Relaxed point defects in CuHg2InSe4 (Cm)

Each is one defect in a periodic cell, named by the atoms that it adds and removes. Nearby atoms may have rearranged, and its site needn't be the most stable one. Unless it was free, the lattice is the bulk crystal's, which may come from another functional.

Cu in place of one Hg atom (Cu7Hg11In6Se24, charge -1), relaxed in HSE06:
48
Lattice="4.4582 -6.2945 6.46 4.4582 6.2945 6.46 -11.2025 -6.2945 6.376" pbc="T T T"
In -1.74 -2.102 3.006
Se -1.61 -4.191 4.638
Se -1.606 -0.001 4.64
Se -5.47 -4.215 5.265
Se 2.347 -2.102 5.291
Se 2.343 2.115 5.294
Hg 0.838 0.006 5.677
Hg 0.824 -4.168 5.811
Cu 4.444 -6.299 6.472
Cu -3.336 -4.262 6.485
Se -3.194 -2.09 7.638
Se 4.619 -4.198 7.706
Se 4.654 -0.004 7.707
Se 4.621 4.191 7.705
Se -2.998 -6.296 7.77
Se -7.331 -6.289 8.329
Se 0.368 -4.32 8.418
Se 0.477 0.003 8.351
Cu -0.936 -6.294 9.033
Hg -8.865 -8.397 9.083
Hg -8.867 -4.18 9.087
Hg -1.034 -2.129 9.134
Hg -1.037 2.141 9.134
In -4.959 -6.299 9.4
In -5.05 -2.111 9.427
In 2.715 -4.2 9.465
In 2.789 -0.004 9.494
Se -4.997 -0.002 11.049
Se -4.964 -8.397 11.054
Se -4.971 -4.195 11.052
Se 2.839 -2.107 11.099
Se -0.984 -6.297 11.425
Se -1.021 -2.089 11.726
Se 6.767 0.004 11.762
Hg -2.443 -8.325 12.042
Hg -2.457 -4.278 12.032
Hg -2.542 -0.004 12.105
Hg 5.27 -2.11 12.264
Cu -6.719 -8.393 12.845
Cu 0.996 -6.295 12.823
Cu -6.724 -4.206 12.849
Cu 1.109 -2.033 12.944
Se 1.263 -4.206 14.097
Se -2.896 -8.381 14.724
Se -2.893 -4.197 14.721
Se 4.832 -1.975 14.877
Hg -4.383 -6.282 15.57
In -0.592 -4.188 15.889

Se in place of one Cu atom (Cu5Hg12In6Se25, charge -1), loosely relaxed in r2SCAN+rVV10:
48
Lattice="4.4582 -6.2945 6.46 4.4582 6.2945 6.46 -11.2025 -6.2945 6.376" pbc="T T T"
Se 0.172 -0.592 1.408
In -1.606 -1.982 2.935
Se -1.758 -4.142 4.709
Se -1.736 0.042 4.745
Se 2.348 2.074 5.179
Se -5.474 -4.193 5.291
Se 2.248 -2.109 5.308
Hg 0.738 -4.331 5.441
Hg 0.749 0.051 5.636
Cu -3.385 -4.199 6.489
Se -3.169 -2.088 7.631
Se 4.63 -0.289 7.644
Se -3.078 -6.268 7.652
Se 4.638 -4.129 7.725
Se -7.209 -6.11 8.134
Se 4.737 2.976 8.101
Se 0.585 -4.123 8.248
Se 0.467 0.037 8.337
Hg -8.75 -4.009 8.973
Hg -0.878 -6.174 9.145
Hg -1.009 -2.135 9.133
Hg -8.87 -7.891 9.164
Hg -1 2.153 9.17
In -4.975 -6.297 9.395
In -5.055 -2.082 9.41
In 2.775 0.082 9.486
In 2.805 -4.142 9.58
Se -5.02 -8.42 10.997
Se -4.97 -4.218 11.025
Se -5.015 0.021 10.996
Se 2.942 -2.012 11.152
Se -1.005 -6.293 11.735
Se -0.928 -2.101 11.718
Se 7.027 0.124 11.748
Hg -2.558 -0.055 11.84
Hg -2.582 -8.401 12.032
Hg 5.499 -1.944 12.098
Hg -2.53 -4.195 12.169
Cu -6.786 -4.654 12.593
Cu -6.819 -8.536 12.69
Cu 1.195 -2.015 12.866
Cu 1.056 -6.248 12.98
Se 1.335 -4.121 14.061
Se -2.886 -8.171 14.71
Se -2.928 -3.951 14.786
Se 4.973 -2.059 14.754
Hg -4.518 -6.021 15.578
In -0.581 -4.241 15.789

Se in place of one Cu atom (Cu5Hg12In6Se25, atomic moments summing to 0.7 μB), relaxed in r2SCAN+rVV10:
48
Lattice="4.4582 -6.2945 6.46 4.4582 6.2945 6.46 -11.2025 -6.2945 6.376" pbc="T T T"
Se -0.109 0.025 1.224
In -1.708 -2.109 3.108
Se -1.594 -4.25 4.743
Se -1.689 -0.029 4.775
Se -5.458 -4.214 5.292
Se 2.323 -2.116 5.285
Se 2.324 2.096 5.278
Hg 0.814 -0.008 5.616
Hg 0.902 -4.347 5.704
Cu -3.347 -4.243 6.428
Cu -3.387 -0.022 6.525
Se -3.194 -6.314 7.629
Se -3.135 -2.149 7.606
Se 4.696 0.002 7.733
Se 4.61 -3.638 7.813
Se 4.599 3.676 7.81
Se -7.464 -6.301 8.205
Se 0.524 -0.01 8.327
Se 0.473 -4.2 8.365
Hg -8.833 -8.448 9.087
Hg -1.057 -6.304 9.148
Hg -8.825 -4.147 9.08
Hg -1.022 -2.064 9.169
Hg -1.025 2.044 9.167
In -5.135 -6.307 9.331
In -5.021 -2.075 9.366
In 2.764 -4.268 9.54
In 2.796 -0.03 9.546
Se -5.008 -8.394 10.965
Se -5.017 -4.218 10.977
Se -5.029 -0.017 10.986
Se 2.867 -2.107 11.189
Se -0.986 -6.298 11.739
Se -0.994 -2.094 11.754
Se 7.058 -0.015 11.8
Hg -2.55 -8.389 11.947
Hg -2.555 -4.207 11.95
Hg -2.599 -0.009 11.935
Hg 5.354 -1.975 12.163
Cu -6.744 -8.125 12.647
Cu -6.752 -4.444 12.667
Cu 1.124 -2.091 12.881
Se 1.321 -4.186 14.063
Se -2.854 -8.397 14.656
Se -2.86 -4.2 14.659
Se 4.931 -2.116 14.826
Hg -4.286 -6.3 15.563
In -0.566 -4.256 15.824

Se in place of one Cu atom (Cu5Hg12In6Se25, charge +1), relaxed in HSE06:
48
Lattice="4.4582 -6.2945 6.46 4.4582 6.2945 6.46 -11.2025 -6.2945 6.376" pbc="T T T"
In -1.72 -2.171 3.141
Se -1.517 -0.01 4.649
Se -1.557 -4.259 4.737
Se 2.428 2.093 5.146
Se 2.421 -2.075 5.162
Se -5.512 -4.214 5.267
Hg 0.943 0.021 5.687
Hg 0.802 -3.908 5.934
Cu -3.369 -4.226 6.393
Cu -3.269 -0.013 6.417
Se 3.969 -6.305 7.133
Se -3.267 -6.315 7.601
Se -3.08 -2.128 7.572
Se 4.482 -3.769 7.714
Se 4.486 3.746 7.719
Se 4.912 -0.005 7.905
Se -7.478 -6.314 8.195
Se 0.602 -0.024 8.345
Se 0.433 -4.258 8.482
Hg -8.951 -8.418 8.947
Hg -8.948 -4.215 8.926
Hg -1.254 -6.328 9.174
Hg -1.007 -2.059 9.157
Hg -0.99 2.006 9.156
In -4.949 -2.115 9.322
In -5.152 -6.308 9.353
In 2.909 -0.009 9.507
In 2.739 -4.149 9.6
Se -4.991 -0.015 10.869
Se -4.963 -8.386 10.961
Se -4.962 -4.226 10.957
Se 2.9 -2.055 11.193
Se -0.961 -6.302 11.718
Se -1.052 -2.102 11.727
Hg -2.612 -0.011 11.947
Hg -2.532 -8.361 12.005
Hg -2.536 -4.246 12.014
Se 6.711 0.01 11.96
Hg 5.271 -2.348 12.367
Cu -6.67 -8.053 12.722
Cu -6.671 -4.552 12.713
Cu 1.087 -2.112 12.852
Se 1.381 -4.199 14.041
Se -2.841 -8.463 14.7
Se -2.842 -4.155 14.708
Se 4.895 -2.082 14.932
Hg -3.894 -6.314 15.758
In -0.489 -4.206 15.787

Se in place of one Cu atom (Cu5Hg12In6Se25, atomic moments summing to 0.7 μB), loosely relaxed in HSE06:
48
Lattice="4.4582 -6.2945 6.46 4.4582 6.2945 6.46 -11.2025 -6.2945 6.376" pbc="T T T"
Se -0.109 0.02 1.157
In -1.701 -2.127 3.116
Se -1.57 -4.26 4.724
Se -1.649 -0.028 4.723
Se -5.492 -4.213 5.257
Se 2.283 -2.123 5.264
Se 2.286 2.102 5.261
Hg 0.905 -4.331 5.735
Hg 0.827 -0.008 5.651
Cu -3.354 -4.248 6.414
Cu -3.383 -0.026 6.49
Se -3.19 -6.318 7.65
Se -3.126 -2.146 7.622
Se 4.607 -3.7 7.824
Se 4.695 0 7.765
Se 4.593 3.731 7.824
Se -7.457 -6.299 8.227
Se 0.531 -0.009 8.341
Se 0.49 -4.207 8.373
Hg -8.823 -8.444 9.076
Hg -1.036 -6.301 9.124
Hg -8.812 -4.145 9.072
Hg -0.999 -2.066 9.138
Hg -1.004 2.052 9.137
In -5.122 -6.308 9.346
In -5.008 -2.07 9.369
In 2.769 -4.248 9.55
In 2.807 -0.033 9.546
Se -5.003 -8.401 10.966
Se -5.008 -4.212 10.968
Se -5.03 -0.013 10.982
Se 2.887 -2.098 11.176
Se -1.022 -6.297 11.709
Se -1.033 -2.095 11.717
Se 6.999 -0.014 11.788
Hg -2.554 -8.39 11.989
Hg -2.56 -4.206 11.993
Hg -2.605 -0.007 11.972
Hg 5.355 -1.989 12.193
Cu -6.769 -8.147 12.653
Cu -6.77 -4.429 12.671
Cu 1.109 -2.096 12.869
Se 1.328 -4.195 14.079
Se -2.854 -8.391 14.683
Se -2.861 -4.202 14.688
Se 4.946 -2.108 14.837
Hg -4.286 -6.297 15.554
In -0.553 -4.252 15.828

Se in place of one Cu atom (Cu5Hg12In6Se25, charge -1), loosely relaxed in HSE06:
48
Lattice="4.4582 -6.2945 6.46 4.4582 6.2945 6.46 -11.2025 -6.2945 6.376" pbc="T T T"
Se 0.187 -0.618 1.407
In -1.583 -1.987 2.934
Se -1.735 -4.158 4.681
Se -1.705 0.044 4.708
Se 2.291 2.082 5.155
Se -5.498 -4.184 5.256
Se 2.22 -2.093 5.29
Hg 0.74 -4.311 5.47
Hg 0.752 0.05 5.677
Cu 4.37 -2.246 6.332
Cu -3.387 -4.217 6.475
Se -3.166 -2.097 7.647
Se -3.073 -6.284 7.677
Se 4.633 -4.181 7.735
Se 4.617 -0.259 7.675
Se 4.745 3.005 8.1
Se -7.216 -6.101 8.158
Se 0.591 -4.128 8.267
Se 0.475 0.037 8.354
Hg -8.764 -4.002 8.962
Hg -0.868 -6.174 9.132
Hg -0.996 -2.135 9.105
Hg -0.979 2.164 9.138
Hg -8.856 -7.886 9.164
In -4.966 -6.294 9.403
In -5.039 -2.077 9.412
In 2.786 0.075 9.491
In 2.825 -4.137 9.579
Se -5.008 -8.41 11
Se -4.943 -4.207 11.009
Se -5.015 0.023 10.991
Se 2.955 -2.015 11.138
Se -1.045 -6.287 11.708
Se -0.975 -2.106 11.685
Se 6.985 0.12 11.723
Hg -2.56 -0.047 11.872
Hg -2.577 -8.397 12.067
Hg 5.502 -1.954 12.128
Hg -2.525 -4.193 12.202
Cu -6.811 -4.633 12.567
Cu 1.171 -2.029 12.851
Cu 1.051 -6.263 12.952
Se 1.334 -4.137 14.082
Se -2.881 -8.186 14.73
Se -2.923 -3.964 14.799
Se 4.996 -2.047 14.768
Hg -4.507 -6.019 15.547
In -0.575 -4.228 15.803

One interstitial Cu atom (Cu7Hg12In6Se24, charge +3), relaxed in r2SCAN+rVV10:
49
Lattice="4.4582 -6.2945 6.46 4.4582 6.2945 6.46 -11.2025 -6.2945 6.376" pbc="T T T"
In -1.658 -2.113 3.074
Se -1.567 -4.205 4.699
Se -1.583 -0.004 4.688
Se -5.393 -4.201 5.301
Se 2.453 -2.072 5.313
Se 2.418 2.096 5.403
Hg 0.919 -4.199 5.633
Hg 0.85 -0.02 5.717
Cu -11.14 -6.294 6.407
Cu -3.345 -4.194 6.469
Cu -3.319 -0.007 6.478
Cu -6.887 -4.191 7.165
Se -3.115 -6.287 7.655
Se 4.659 -4.197 7.66
Se -3.12 -2.104 7.656
Se 4.652 -0.002 7.666
Se 4.653 4.2 7.669
Se -7.33 -6.26 8.319
Se 0.531 -4.192 8.303
Se 0.495 0.009 8.389
Hg -8.956 -8.482 9.142
Hg -0.939 -6.258 9.122
Hg -0.95 -2.126 9.125
Hg -1.003 2.098 9.1
Hg -9.061 -4.199 9.265
In -5 -6.292 9.457
In 2.793 -4.208 9.517
In -5.004 -2.117 9.457
In 2.801 -0.005 9.532
Se -4.978 -8.399 11.083
Se -4.948 -4.202 11.102
Se 2.875 -2.111 11.146
Se -4.983 -0.007 11.082
Se -0.896 -6.26 11.726
Se -0.898 -2.132 11.727
Se 6.909 -0.034 11.775
Hg -2.523 -8.222 11.999
Hg -2.536 -0.179 12.005
Hg -2.504 -4.197 12.11
Hg 5.306 -2.086 12.179
Cu -6.679 -8.392 12.866
Cu -6.672 -4.193 12.861
Cu 1.139 -2.086 12.936
Se 1.294 -4.195 14.108
Se -2.878 -8.426 14.779
Se -2.889 -4.198 14.758
Se 4.953 -2.11 14.851
Hg -4.502 -6.203 15.606
In -0.584 -4.205 15.909

One interstitial Cu atom (Cu7Hg12In6Se24, charge -1), relaxed in r2SCAN+rVV10:
49
Lattice="4.4582 -6.2945 6.46 4.4582 6.2945 6.46 -11.2025 -6.2945 6.376" pbc="T T T"
In -1.617 -2.096 2.99
Se -1.57 -4.209 4.593
Se -1.657 0.037 4.594
Se 2.312 -2.072 5.22
Se -5.342 -4.165 5.279
Se 2.278 2.117 5.32
Hg 0.745 -0.043 5.708
Hg 0.816 -4.186 5.773
Cu -3.233 -4.241 6.415
Se 4.315 -4.158 7.419
Se -2.963 -2.089 7.363
Se -3.071 -6.333 7.525
Se 4.616 0.031 7.492
Se 4.624 4.197 7.512
Se 0.344 -4.17 8.405
Se 0.47 0.046 8.359
Se -7.227 -6.197 8.627
Se -7.158 -2.102 8.645
Hg -8.977 -8.294 9.003
Hg -9.407 -4.003 8.964
Hg -1.045 -6.362 9.201
Hg -1.127 -1.995 9.21
Hg -1.143 2.104 9.165
In 2.838 0.012 9.416
In -4.757 -6.419 9.522
In 2.69 -4.165 9.464
In -4.596 -1.986 9.507
Cu -7.071 -4.142 10.018
Se -4.81 -4.253 11.063
Se 2.795 -2.073 11.075
Se -4.857 -8.465 11.199
Se -4.897 0.139 11.222
Se 6.789 0.014 11.689
Se -1.04 -6.349 11.785
Se -1.072 -1.944 11.782
Hg 5.21 -2.011 12.167
Hg -2.332 -4.153 12.358
Hg -2.494 -8.502 12.475
Hg -2.561 0.236 12.451
Cu -6.685 -4.167 12.631
Cu -6.768 -8.318 12.676
Cu 1.1 -6.252 12.848
Cu 1.073 -2.115 12.819
Se 1.234 -4.181 14.047
Se 4.938 -2.129 14.821
Se -2.922 -4.178 14.93
Hg -4.532 -6.365 15.459
In -0.543 -4.184 15.986
Cu -2.306 -6.318 19.199

One interstitial Cu atom (Cu7Hg12In6Se24, atomic moments summing to 0.7 μB), relaxed in r2SCAN+rVV10:
49
Lattice="4.4582 -6.2945 6.46 4.4582 6.2945 6.46 -11.2025 -6.2945 6.376" pbc="T T T"
In -1.578 -2.126 3.057
Se -1.637 -4.212 4.658
Se -1.565 0.06 4.669
Se -5.495 -4.183 5.23
Se 2.553 2.085 5.249
Se 2.351 -2.096 5.323
Hg 0.823 -4.22 5.641
Hg 0.939 0.077 5.767
Cu -3.385 -4.173 6.38
Cu 4.452 6.28 6.458
Se -3.218 -6.272 7.568
Se 4.629 -4.2 7.608
Se -3.216 -2.071 7.559
Se 4.679 -0.004 7.636
Se 4.689 4.197 7.634
Se -7.369 -6.286 8.271
Se 0.438 -4.153 8.312
Se 0.504 0.008 8.403
Hg -8.87 -8.372 9.119
Hg -1.141 -6.195 9.129
Hg -8.921 -4.183 9.051
Hg -1.125 -2.069 9.112
Hg -0.993 2.151 9.108
In -5.062 -6.292 9.412
In 2.758 -4.222 9.411
In -5.056 -2.109 9.407
In 2.868 -0.058 9.544
Se -4.943 -4.196 11.044
Se -5.018 -8.36 11.079
Se -5.027 -0.041 11.083
Se 2.884 -2.257 11.186
Se -0.97 -6.283 11.705
Se -0.989 -2.073 11.695
Se 6.793 -0.05 11.795
Hg -2.546 -8.355 12.051
Hg -2.499 -4.184 12.108
Hg -2.559 0 12.052
Hg 5.379 -2.24 12.279
Cu -6.739 -8.378 12.835
Cu 3.357 -4.277 12.765
Cu 1.14 -6.25 12.858
Cu -6.603 -4.198 12.876
Cu 1.095 -2.073 12.867
Se 1.202 -4.166 14.086
Se -2.906 -8.388 14.728
Se -2.926 -4.204 14.773
Se 4.966 -2.006 14.899
Hg -4.437 -6.318 15.592
In -0.64 -4.208 15.971

One interstitial Cu atom (Cu13Hg24In12Se48, charge +1), relaxed in r2SCAN+rVV10:
97
Lattice="6.7444 0 -12.836 3.3722 12.589 -6.418 15.6607 0 0.0841" pbc="T T T"
Se 10.242 10.488 -18.072
Se 18.146 12.579 -17.999
Se 21.742 10.487 -17.323
Se 13.941 12.563 -17.34
Hg 20.255 8.392 -16.488
Hg 12.28 10.398 -16.475
Hg 20.287 12.588 -16.462
In 16.24 8.394 -16.209
In 24.037 10.488 -16.154
In 16.272 12.582 -16.197
Se 8.424 4.193 -14.601
Se 16.282 6.295 -14.565
Se 8.437 8.39 -14.593
Se 16.282 10.485 -14.559
Se 8.442 12.586 -14.59
Se 20.296 4.201 -13.899
Se 12.519 6.334 -13.943
Se 20.296 8.399 -13.899
Se 12.473 10.513 -13.914
Hg 10.922 4.323 -13.758
Hg 18.77 2.099 -13.594
Hg 18.763 6.304 -13.6
Hg 10.914 8.406 -13.634
Hg 18.762 10.499 -13.599
Cu 14.612 6.303 -12.752
Cu 14.583 10.501 -12.774
Cu 22.381 0.002 -12.721
Cu 14.622 2.099 -12.721
Cu 22.381 4.196 -12.721
Cu 22.384 8.413 -12.72
Cu 10.94 2.114 -11.991
Se 6.867 6.299 -11.655
Se 6.882 2.099 -11.643
Se 14.772 4.207 -11.58
Se 14.738 8.405 -11.598
Se 6.908 10.495 -11.618
Se 18.374 2.1 -10.904
Se 10.566 4.236 -10.915
Se 18.369 6.3 -10.906
Se 10.55 8.348 -10.944
Se 18.369 10.489 -10.903
Hg 8.898 6.406 -10.053
Hg 16.882 8.396 -10.069
Hg 9.073 10.469 -10.132
Hg 16.889 12.587 -10.071
Hg 8.904 2.102 -10.015
Hg 16.913 4.202 -10.043
In 12.899 4.195 -9.777
In 12.867 8.384 -9.79
In 20.673 10.477 -9.75
In 12.871 12.588 -9.777
In 20.666 2.095 -9.733
In 20.663 6.291 -9.735
Se 5.069 4.192 -8.172
Se 5.065 8.388 -8.174
Se 5.051 12.585 -8.182
Se 12.926 2.093 -8.14
Se 12.91 6.293 -8.139
Se 12.909 10.481 -8.148
Se 16.936 0 -7.457
Se 9.115 2.098 -7.47
Se 16.936 4.197 -7.457
Se 9.101 6.272 -7.496
Se 16.925 8.386 -7.48
Se 9.148 10.449 -7.525
Se 16.922 12.584 -7.48
Hg 7.548 12.461 -7.338
Hg 7.536 0.008 -7.184
Hg 15.402 2.099 -7.172
Hg 7.536 4.189 -7.185
Hg 15.39 6.289 -7.181
Hg 7.541 8.38 -7.213
Hg 15.39 10.482 -7.182
Cu 3.371 0.004 -6.373
Cu 3.371 4.193 -6.373
Cu 11.211 6.285 -6.356
Cu 11.236 2.098 -6.341
Cu 19.012 8.374 -6.3
Cu 11.241 10.483 -6.333
Se 11.367 0 -5.173
Se 3.524 2.098 -5.202
Se 11.366 4.195 -5.173
Se 3.537 6.291 -5.2
Se 11.366 8.379 -5.181
Se 7.168 0.01 -4.485
Se 14.995 2.099 -4.478
Se 7.168 4.191 -4.485
Se 14.997 6.298 -4.485
Se 7.178 8.442 -4.523
Hg 5.657 2.101 -3.69
Hg 13.516 4.203 -3.654
Hg 5.701 6.322 -3.714
In 9.499 4.19 -3.359
In 17.299 2.095 -3.329
In 17.302 6.302 -3.333
Se 9.536 2.094 -1.713
Se 5.76 2.093 -1.044

One interstitial Cu atom (Cu7Hg12In6Se24, charge +2, atomic moments summing to 0.9 μB), relaxed in HSE06:
49
Lattice="4.4582 -6.2945 6.46 4.4582 6.2945 6.46 -11.2025 -6.2945 6.376" pbc="T T T"
Cu 0.02 0 0.047
In -1.658 -2.107 3.053
Se -1.633 -4.22 4.629
Se -1.635 0.01 4.63
Se -5.479 -4.177 5.266
Se 2.344 -2.103 5.309
Se 2.333 2.08 5.287
Hg 0.718 -4.091 5.785
Hg 0.715 -0.119 5.788
Cu 3.218 4.194 5.961
Cu -3.365 -4.21 6.444
Cu -3.37 -0.01 6.444
Cu 4.46 -2.102 6.469
Cu 4.481 2.09 6.508
Se -3.168 -6.302 7.634
Se -3.171 -2.108 7.628
Se 4.689 -4.197 7.685
Se 4.687 -0.009 7.685
Se 4.786 4.193 7.812
Se -7.303 -6.229 8.237
Se 0.444 -4.231 8.383
Se 0.442 0.046 8.383
Hg -8.801 -4.185 9.072
Hg -1.056 -2.091 9.136
Hg -8.407 -8.382 9.166
Hg -1.081 -6.358 9.171
Hg -1.085 2.184 9.167
In -5.005 -6.29 9.433
In 2.787 -4.228 9.427
In -5.012 -2.104 9.422
In 2.784 0.016 9.426
Se -4.996 -8.397 11.035
Se -4.982 -4.195 11.045
Se 2.71 -2.105 11.026
Se -4.983 -0.009 11.043
Se -1.026 -6.309 11.73
Se -1.028 -2.095 11.705
Se 6.791 0.01 11.742
Hg -2.516 -4.196 12
Hg -2.516 0.009 11.99
Hg -2.556 -8.392 12.086
Hg 5.004 -2.101 12.12
Cu 1.045 -2.104 12.933
Se 1.287 -4.202 14.089
Se -2.85 -4.253 14.703
Se -2.885 -8.394 14.763
Se 4.974 -2.092 14.78
Hg -4.339 -6.304 15.524
In -0.548 -4.21 15.89

One interstitial Cu atom (Cu7Hg12In6Se24, charge +1), relaxed in HSE06:
49
Lattice="4.4582 -6.2945 6.46 4.4582 6.2945 6.46 -11.2025 -6.2945 6.376" pbc="T T T"
In -1.687 -2.107 3.033
Se -1.578 -4.199 4.646
Se -1.604 -0.002 4.639
Se -5.456 -4.199 5.283
Se 2.363 -2.066 5.284
Se 2.346 2.103 5.328
Hg 0.884 -4.188 5.684
Hg 0.822 0.008 5.726
Cu -11.176 -6.295 6.379
Cu -3.306 -4.205 6.443
Cu -3.329 -0.017 6.447
Cu -6.972 -4.182 7.21
Se -3.158 -2.107 7.649
Se -3.155 -6.297 7.652
Se 4.62 -4.202 7.666
Se 4.6 -0.008 7.661
Se 4.6 4.193 7.659
Se -7.349 -6.317 8.293
Se 0.492 -4.19 8.327
Se 0.454 0.034 8.377
Hg -9.007 -8.479 9.117
Hg -0.998 -6.274 9.114
Hg -1.002 -2.101 9.114
Hg -1.105 2.109 9.127
Hg -9.016 -4.191 9.178
In -5.028 -6.293 9.416
In -5.031 -2.115 9.413
In 2.778 -4.201 9.488
In 2.769 -0.003 9.495
Se -5.005 -8.4 11.029
Se -4.977 -4.202 11.039
Se -5.004 -0.005 11.028
Se 2.855 -2.104 11.099
Se -0.977 -6.256 11.697
Se -0.974 -2.134 11.697
Se 6.819 -0.02 11.748
Hg -2.55 -8.255 11.951
Hg -2.552 -0.136 11.954
Hg -2.542 -4.193 12.082
Hg 5.281 -2.094 12.186
Cu -6.719 -8.403 12.842
Cu -6.709 -4.205 12.828
Cu 1.133 -2.091 12.909
Se 1.239 -4.202 14.102
Se -2.939 -4.19 14.742
Se -2.897 -8.356 14.756
Se 4.914 -2.121 14.837
Hg -4.553 -6.184 15.583
In -0.632 -4.203 15.869

One interstitial Cu atom (Cu7Hg12In6Se24, atomic moments summing to 0.6 μB), loosely relaxed in HSE06:
49
Lattice="4.4582 -6.2945 6.46 4.4582 6.2945 6.46 -11.2025 -6.2945 6.376" pbc="T T T"
Hg 1.714 2.14 2.742
In -1.642 -2.101 2.973
Se -1.56 -4.18 4.584
Se -1.625 0.009 4.576
Se 2.32 -2.07 5.219
Se -5.38 -4.161 5.265
Se 2.254 2.133 5.315
Hg 0.833 -4.164 5.75
Hg 0.757 -0.064 5.723
Cu -3.239 -4.198 6.413
Se 4.383 -4.173 7.477
Se -3.083 -6.31 7.567
Se -3.089 -2.072 7.561
Se 4.626 0.036 7.567
Se 4.629 4.198 7.569
Se 0.467 0.056 8.349
Se 0.356 -4.174 8.364
Se -7.263 -6.203 8.568
Hg -8.948 -8.329 9.009
Hg -1.039 -6.349 9.187
Hg -1.055 -2.007 9.19
Hg -1.133 2.113 9.166
In 2.809 0.035 9.43
In -4.799 -6.37 9.496
In 2.664 -4.18 9.461
In -4.799 -2.01 9.5
Cu -7.07 -4.169 10.028
Se -4.773 -4.19 11.049
Se 2.833 -2.069 11.036
Se -4.849 -8.428 11.139
Se -4.855 0.06 11.143
Se 6.78 0.035 11.682
Se -1.048 -6.345 11.755
Se -1.052 -1.967 11.756
Hg 5.208 -1.959 12.194
Hg -2.49 -8.476 12.408
Hg -2.264 -4.154 12.373
Hg -2.505 0.175 12.411
Cu -6.675 -4.177 12.646
Cu -6.737 -8.316 12.699
Cu 1.113 -6.272 12.845
Cu 1.108 -2.103 12.836
Se 1.251 -4.186 14.076
Se 4.932 -2.12 14.815
Se -2.888 -4.169 14.907
Se -2.81 -8.43 15.027
Hg -4.493 -6.291 15.47
In -0.524 -4.187 15.98
Cu -2.282 -6.323 19.179

One interstitial Cu atom (Cu7Hg12In6Se24, charge +3), relaxed in HSE06:
49
Lattice="4.4582 -6.2945 6.46 4.4582 6.2945 6.46 -11.2025 -6.2945 6.376" pbc="T T T"
In -1.635 -2.113 3.077
Se -1.55 -4.204 4.683
Se -1.564 -0.005 4.666
Se -5.432 -4.199 5.279
Se 2.419 -2.071 5.292
Se 2.386 2.097 5.381
Hg 0.925 -4.196 5.668
Hg 0.857 -0.016 5.74
Cu -11.152 -6.3 6.394
Cu -3.365 -4.206 6.459
Cu -3.334 -0.014 6.464
Cu -6.881 -4.192 7.18
Se -3.124 -6.295 7.676
Se 4.652 -4.201 7.681
Se -3.13 -2.11 7.671
Se 4.645 -0.008 7.684
Se 4.644 4.192 7.68
Se -7.324 -6.267 8.336
Se 0.539 -4.19 8.329
Se 0.503 0.007 8.406
Hg -8.957 -8.481 9.126
Hg -0.931 -6.254 9.098
Hg -0.942 -2.123 9.099
Hg -0.986 2.102 9.07
Hg -9.055 -4.195 9.252
In -4.994 -6.284 9.46
In 2.815 -4.204 9.526
In -5 -2.12 9.457
In 2.821 -0.002 9.538
Se -4.956 -8.388 11.067
Se -4.926 -4.201 11.085
Se 2.892 -2.106 11.127
Se -4.961 -0.013 11.066
Se -0.926 -6.249 11.699
Se -0.925 -2.139 11.701
Se 6.872 -0.029 11.753
Hg -2.525 -8.215 12.039
Hg -2.533 -0.181 12.044
Hg -2.507 -4.194 12.142
Hg 5.312 -2.087 12.202
Cu -6.676 -4.205 12.846
Cu -6.689 -8.398 12.854
Cu 1.126 -2.092 12.929
Se 1.291 -4.202 14.126
Se -2.871 -8.418 14.793
Se -2.881 -4.196 14.772
Se 4.961 -2.102 14.867
Hg -4.499 -6.201 15.589
In -0.568 -4.2 15.918

One interstitial Cu atom (Cu7Hg12In6Se24, charge -1), relaxed in HSE06:
49
Lattice="4.4582 -6.2945 6.46 4.4582 6.2945 6.46 -11.2025 -6.2945 6.376" pbc="T T T"
In -1.654 -2.119 3.065
Se -1.603 0.071 4.547
Se -1.581 -4.285 4.563
Se 2.277 -2.068 5.22
Se 2.238 2.131 5.223
Se -5.413 -4.164 5.302
Hg 0.758 -0.033 5.75
Hg 0.764 -4.129 5.807
Cu 4.39 2.091 6.397
Cu 4.396 6.224 6.425
Cu -3.297 -4.265 6.481
Se -2.392 -2.092 6.92
Se 4.404 -4.163 7.505
Se 4.612 -0.033 7.603
Se -3.141 -6.344 7.678
Se 4.602 4.175 7.662
Se 0.381 -4.167 8.422
Se 0.48 0.074 8.373
Se -7.277 -6.133 8.537
Hg -8.893 -8.246 9.012
Hg -9.326 -3.767 8.953
Hg -1.001 -6.337 9.195
In -4.391 -2.209 9.244
Hg -1.206 -1.986 9.184
Hg -1.114 2.108 9.185
In 2.719 -4.162 9.446
In 2.818 -0.042 9.422
In -4.903 -6.444 9.546
Cu -6.946 -4.035 10.056
Se -4.864 -8.491 11.147
Se 2.815 -2.097 11.091
Se -5 0.014 11.173
Se -4.88 -4.506 11.263
Se -1.101 -1.904 11.726
Se 6.738 0.074 11.719
Se -1.037 -6.29 11.776
Hg -2.366 -4.094 12.234
Hg 5.255 -1.995 12.189
Hg -2.684 0.247 12.318
Hg -2.458 -8.416 12.422
Cu -6.777 -8.346 12.672
Cu 1.091 -6.27 12.916
Cu 1.038 -2.122 12.865
Se 1.206 -4.201 14.158
Se -2.908 -4.131 14.847
Se 4.939 -2.125 14.84
Se -2.811 -8.343 15.033
Hg -4.483 -6.245 15.495
In -0.602 -4.275 16.03
